Relaxed crystal structures

SrNi2Si (P63/mmc), relaxed in r2SCAN:
{"group": "P6_3/mmc", "cell": {"a": 4.007, "c": 10.516}, "sites": [["Sr", "2c", "1/3", "2/3", 0.25], ["Ni", "4f", "1/3", "2/3", 0.533], ["Si", "2a", 0, 0, 0]]}

BaNi2Si (P63/mmc), relaxed in PBEsol:
{"group": "P6_3/mmc", "cell": {"a": 4.016, "c": 11.005}, "sites": [["Ba", "2c", "1/3", "2/3", 0.25], ["Ni", "4f", "1/3", "2/3", 0.5312], ["Si", "2a", 0, 0, 0]]}

SrNi2Ge (R-3m), relaxed in r2SCAN:
{"group": "R-3m", "cell": {"a": 4.095, "c": 15.724}, "sites": [["Sr", "3b", 0, 0, 0.5], ["Ni", "6c", 0, 0, 0.3121], ["Ge", "3a", 0, 0, 0]]}

BaPd2Ge (P63/mmc), relaxed in r2SCAN:
{"group": "P6_3/mmc", "cell": {"a": 4.407, "c": 11.197}, "sites": [["Ba", "2c", "1/3", "2/3", 0.25], ["Pd", "4f", "1/3", "2/3", 0.5438], ["Ge", "2a", 0, 0, 0]]}

RaPd2Ge (Pmmn), relaxed in r2SCAN:
{"group": "Pmmn", "origin": 2, "cell": {"a": 4.437, "b": 7.043, "c": 6.277}, "sites": [["Ra", "2a", 0.25, 0.25, 0.1328], ["Pd", "4e", 0.25, 0.0567, 0.6148], ["Ge", "2b", 0.25, 0.75, 0.391]]}

RaPd2Ge (R-3m), relaxed in r2SCAN:
{"group": "R-3m", "cell": {"a": 4.419, "c": 17.323}, "sites": [["Ra", "3b", 0, 0, 0.5], ["Pd", "6c", 0, 0, 0.3047], ["Ge", "3a", 0, 0, 0]]}
